Relaxed structures: Fm-3m Pd(100) on P-6m2 TaN(10-11)

9 cells of Pd(100) on 6 of TaN(10-11), with [011] along [11-2-3]; the film is strained by +1.8% and −3.0% in the plane and +1.2% along its normal. The learned potential PET-MAD placed the film on the substrate, for up to three pairs of terminations. DFT then relaxed up to 6 Å on each side of the interface, with the rest of the substrate held and the rest of the film rigid, and the same atoms of each slab alone.

The interface (N42Pd54Ta42), relaxed in r2SCAN+rVV10:
138
Lattice="-2.9305 7.6785 0 -8.7915 0 0 0 0 38.4" pbc="T T F"
N -8.792 2.987 7.395
N -5.862 2.987 7.395
N -2.931 2.987 7.395
N -10.257 6.826 7.395
N -7.327 6.826 7.395
N -4.396 6.826 7.395
Ta -7.321 1.493 7.641
Ta -4.391 1.493 7.641
Ta -1.46 1.493 7.641
Ta -8.787 5.332 7.641
Ta -5.856 5.332 7.641
Ta -2.926 5.332 7.641
N -8.791 0.914 9.22
N -5.861 0.914 9.22
N -2.93 0.914 9.22
N -10.256 4.753 9.22
N -7.326 4.753 9.22
N -4.395 4.753 9.22
Ta -8.79 3.108 9.519
Ta -5.86 3.108 9.519
Ta -2.929 3.108 9.519
Ta -10.255 6.948 9.519
Ta -7.325 6.948 9.519
Ta -4.394 6.948 9.519
N -7.326 2.589 11.14
N -4.396 2.589 11.14
N -1.465 2.589 11.14
N -8.791 6.428 11.14
N -5.861 6.428 11.14
N -2.93 6.428 11.14
Ta -8.791 0.962 11.427
Ta -5.86 0.962 11.427
Ta -2.93 0.962 11.427
Ta -10.256 4.801 11.427
Ta -7.325 4.801 11.427
Ta -4.395 4.801 11.427
N -7.326 0.446 13.011
N -4.396 0.446 13.011
N -1.465 0.446 13.011
N -8.791 4.285 13.011
N -5.861 4.285 13.011
N -2.93 4.285 13.011
Ta -7.326 2.646 13.328
Ta -4.396 2.646 13.328
Ta -1.465 2.646 13.328
Ta -8.791 6.485 13.328
Ta -5.861 6.485 13.328
Ta -2.93 6.485 13.328
N -8.793 2.131 14.914
N -5.862 2.132 14.916
N -2.931 2.133 14.914
N -10.258 5.972 14.915
N -7.327 5.971 14.913
N -4.397 5.971 14.916
Ta -7.327 0.489 15.235
Ta -4.396 0.489 15.231
Ta -1.466 0.488 15.232
Ta -8.792 4.327 15.23
Ta -5.862 4.328 15.234
Ta -2.932 4.329 15.234
N -7.328 3.825 16.823
N -4.398 3.826 16.839
N -1.466 3.828 16.818
N -8.793 7.667 16.83
N -5.862 7.667 16.816
N -2.933 7.663 16.837
Ta -8.798 2.173 17.146
Ta -5.862 2.177 17.146
Ta -2.934 2.177 17.143
Ta -10.256 6.016 17.144
Ta -7.332 6.015 17.144
Ta -4.401 6.014 17.147
N -7.333 1.69 18.634
N -4.401 1.683 18.617
N -1.468 1.694 18.601
N -8.793 5.524 18.599
N -5.867 5.536 18.616
N -2.936 5.522 18.634
Ta -5.863 0.024 19.101
Ta -2.942 0.019 19.072
Ta -0.006 0.002 19.104
Ta -7.339 3.85 19.082
Ta -10.261 3.859 19.078
Ta -4.4 3.854 19.114
Pd -7.787 1.386 21.114
Pd -5.187 2.198 21.094
Pd -3.552 5.646 21.058
Pd -2.63 3.075 21.23
Pd -6.166 4.758 21.2
Pd -9.776 6.494 21.181
Pd -1.632 0.504 21.25
Pd -8.813 3.916 21.276
Pd -7.187 7.311 21.266
Pd -6.046 0.53 23.192
Pd -3.442 1.37 23.216
Pd -9.593 2.204 23.213
Pd -6.969 3.062 23.184
Pd -4.398 3.934 23.175
Pd -10.616 4.796 23.206
Pd -7.985 5.624 23.225
Pd -5.34 6.464 23.194
Pd -11.545 7.344 23.171
Pd -1.625 0.512 25.17
Pd -7.809 1.368 25.171
Pd -5.208 2.22 25.176
Pd -2.606 3.07 25.173
Pd -8.79 3.924 25.17
Pd -6.179 4.779 25.171
Pd -3.578 5.635 25.173
Pd -9.771 6.485 25.176
Pd -7.162 7.335 25.17
Pd -6.022 0.512 27.125
Pd -3.417 1.365 27.125
Pd -9.604 2.218 27.125
Pd -6.999 3.071 27.125
Pd -4.394 3.925 27.125
Pd -10.581 4.778 27.125
Pd -7.976 5.631 27.125
Pd -5.371 6.484 27.125
Pd -11.557 7.337 27.125
Pd -1.63 0.508 29.083
Pd -7.817 1.361 29.083
Pd -5.212 2.214 29.083
Pd -2.607 3.067 29.083
Pd -8.794 3.92 29.083
Pd -6.189 4.774 29.083
Pd -3.584 5.627 29.083
Pd -9.771 6.48 29.083
Pd -7.166 7.333 29.083
Pd -6.027 0.509 31.03
Pd -3.423 1.362 31.03
Pd -9.609 2.215 31.03
Pd -7.004 3.068 31.03
Pd -4.399 3.921 31.03
Pd -10.586 4.774 31.03
Pd -7.981 5.628 31.03
Pd -5.376 6.481 31.03
Pd -11.563 7.334 31.03

The strained slab of Fm-3m Pd(100) alone (Pd54), relaxed in r2SCAN+rVV10:
54
Lattice="-2.9305 7.6785 0 -8.7915 0 0 0 0 23.04" pbc="T T F"
Pd -1.633 0.516 6.643
Pd -7.816 1.367 6.643
Pd -5.21 2.217 6.646
Pd -2.609 3.074 6.643
Pd -8.794 3.925 6.642
Pd -6.189 4.776 6.643
Pd -3.586 5.633 6.642
Pd -9.772 6.485 6.643
Pd -7.167 7.337 6.644
Pd -6.028 0.509 8.587
Pd -3.422 1.366 8.587
Pd -9.608 2.219 8.586
Pd -7.003 3.071 8.587
Pd -4.398 3.925 8.587
Pd -10.585 4.778 8.585
Pd -7.98 5.629 8.586
Pd -5.376 6.483 8.586
Pd -11.564 7.337 8.585
Pd -1.632 0.512 10.541
Pd -7.817 1.363 10.541
Pd -5.212 2.217 10.541
Pd -2.607 3.072 10.542
Pd -8.793 3.924 10.542
Pd -6.189 4.776 10.542
Pd -3.585 5.631 10.542
Pd -9.772 6.482 10.542
Pd -7.167 7.336 10.541
Pd -6.026 0.51 12.494
Pd -3.421 1.363 12.494
Pd -9.608 2.216 12.494
Pd -7.003 3.069 12.494
Pd -4.398 3.922 12.494
Pd -10.584 4.776 12.494
Pd -7.979 5.629 12.494
Pd -5.375 6.482 12.494
Pd -11.561 7.335 12.494
Pd -1.634 0.506 14.451
Pd -7.821 1.359 14.451
Pd -5.216 2.212 14.451
Pd -2.611 3.065 14.451
Pd -8.797 3.918 14.451
Pd -6.193 4.771 14.451
Pd -3.588 5.625 14.451
Pd -9.774 6.478 14.451
Pd -7.17 7.331 14.451
Pd -6.031 0.507 16.398
Pd -3.426 1.36 16.398
Pd -9.613 2.213 16.398
Pd -7.008 3.066 16.398
Pd -4.403 3.919 16.398
Pd -10.59 4.772 16.398
Pd -7.985 5.626 16.398
Pd -5.38 6.479 16.398
Pd -11.567 7.332 16.398
